Relaxed structures: AlAs0.1875Sb0.8125/GaSb on GaSb(110)

Each layer is strained to the substrate's lattice, and an alloy is one quasirandom cell.

A superlattice of the two layers (Al32As6Ga32Sb58), relaxed in r2SCAN:
128
Lattice="8.6394 0 0 0 12.218 0 0 0 34.3878" pbc="T T T"
As 2.109 4.567 1.116
Sb 6.51 4.578 1.079
Al 4.198 5.959 1.085
Sb 2.115 10.675 1.076
Sb 6.527 10.675 1.087
Al 4.321 12.157 1.076
Al 0.002 0.081 1.174
Al 0.099 6.087 1.17
Al 2.061 3.038 3.102
As 0.026 1.548 3.188
Sb 4.304 1.55 3.171
Al 6.59 2.947 3.174
As 0.019 7.59 3.18
Sb 4.307 7.605 3.166
Al 2.053 9.05 3.181
Al 6.593 9.029 3.171
Al 0.017 0.089 5.225
Al 0.009 6.171 5.227
Sb 2.126 4.566 5.299
Sb 6.518 4.569 5.283
Al 4.317 6.064 5.308
Sb 2.123 10.679 5.282
Sb 6.518 10.679 5.286
Al 4.306 12.196 5.305
Sb 0.02 1.538 7.479
Sb 4.296 1.541 7.483
Al 6.495 3.059 7.468
Sb 0.017 7.592 7.483
Sb 4.303 7.595 7.49
Al 6.5 9.144 7.477
Al 2.141 9.169 7.465
Al 2.136 3.145 7.568
As 2.116 4.571 9.627
Sb 6.505 4.576 9.641
Al 4.205 5.974 9.629
Sb 2.124 10.677 9.648
Sb 6.521 10.677 9.64
Al 4.322 12.173 9.629
Al 0.003 0.069 9.703
Al 0.095 6.078 9.693
Al 2.061 3.048 11.618
As 0.028 1.557 11.704
Sb 4.302 1.557 11.729
Al 6.59 2.952 11.737
As 0.023 7.582 11.704
Sb 4.304 7.595 11.728
Al 2.053 9.047 11.747
Al 6.593 9.014 11.713
Al 0.011 0.093 13.739
Sb 2.117 4.569 13.814
Al 0.004 6.186 13.77
Sb 6.528 10.677 13.81
Al 4.313 12.169 13.841
Sb 6.527 4.567 13.856
Al 4.321 6.051 13.872
Sb 2.114 10.677 13.85
Sb 4.323 1.508 16.016
Sb 8.637 1.51 16.007
Al 2.152 3.053 16.011
Al 6.489 3.061 16.047
Sb 4.324 7.635 16.022
Sb 8.637 7.635 16.013
Al 2.151 9.177 16.049
Al 6.49 9.191 16.028
Ga 0.001 0.003 18.193
Ga 4.32 0.028 18.215
Sb 2.167 4.595 18.192
Sb 6.472 4.598 18.215
Ga 0 6.113 18.189
Ga 4.32 6.138 18.211
Sb 2.168 10.708 18.22
Sb 6.473 10.709 18.213
Sb 0 1.546 20.349
Sb 0 7.651 20.35
Sb 4.32 1.552 20.371
Ga 2.159 3.077 20.363
Ga 6.481 3.076 20.374
Sb 4.319 7.657 20.371
Ga 2.159 9.181 20.375
Ga 6.481 9.182 20.372
Ga 0.001 0.023 22.52
Ga 4.319 0.019 22.526
Sb 2.158 4.599 22.531
Sb 6.482 4.601 22.531
Ga 0.001 6.13 22.52
Ga 4.319 6.125 22.527
Sb 2.158 10.709 22.53
Sb 6.481 10.709 22.532
Sb 0.001 1.548 24.687
Sb 4.319 1.549 24.686
Ga 2.158 3.079 24.701
Ga 6.481 3.075 24.69
Sb 0.001 7.651 24.688
Sb 4.318 7.652 24.688
Ga 2.158 9.181 24.688
Ga 6.481 9.18 24.693
Ga 4.319 0.017 26.842
Sb 6.481 4.6 26.847
Ga 4.319 6.126 26.849
Sb 2.158 10.71 26.842
Ga 0 0.022 26.851
Sb 2.158 4.595 26.876
Ga 0 6.13 26.857
Sb 6.481 10.711 26.85
Sb 4.323 1.537 29.007
Sb 8.635 1.536 29.025
Ga 2.16 3.06 29.044
Ga 6.478 3.07 29.001
Sb 4.321 7.661 29.003
Sb 8.637 7.659 29.02
Ga 2.159 9.184 28.999
Ga 6.479 9.194 29.016
Ga 0.005 0.014 31.196
Ga 4.314 0.037 31.183
Sb 2.166 4.601 31.203
Sb 6.471 4.601 31.151
Ga 0.001 6.114 31.172
Ga 4.318 6.14 31.162
Sb 2.166 10.709 31.155
Sb 6.472 10.7 31.197
Ga 6.487 3.072 33.301
Ga 6.491 9.127 33.334
Ga 2.148 9.168 33.291
Sb 0.013 1.568 33.353
Sb 4.3 1.568 33.35
Ga 2.143 3.15 33.429
Sb 0.022 7.607 33.352
Sb 4.296 7.608 33.354
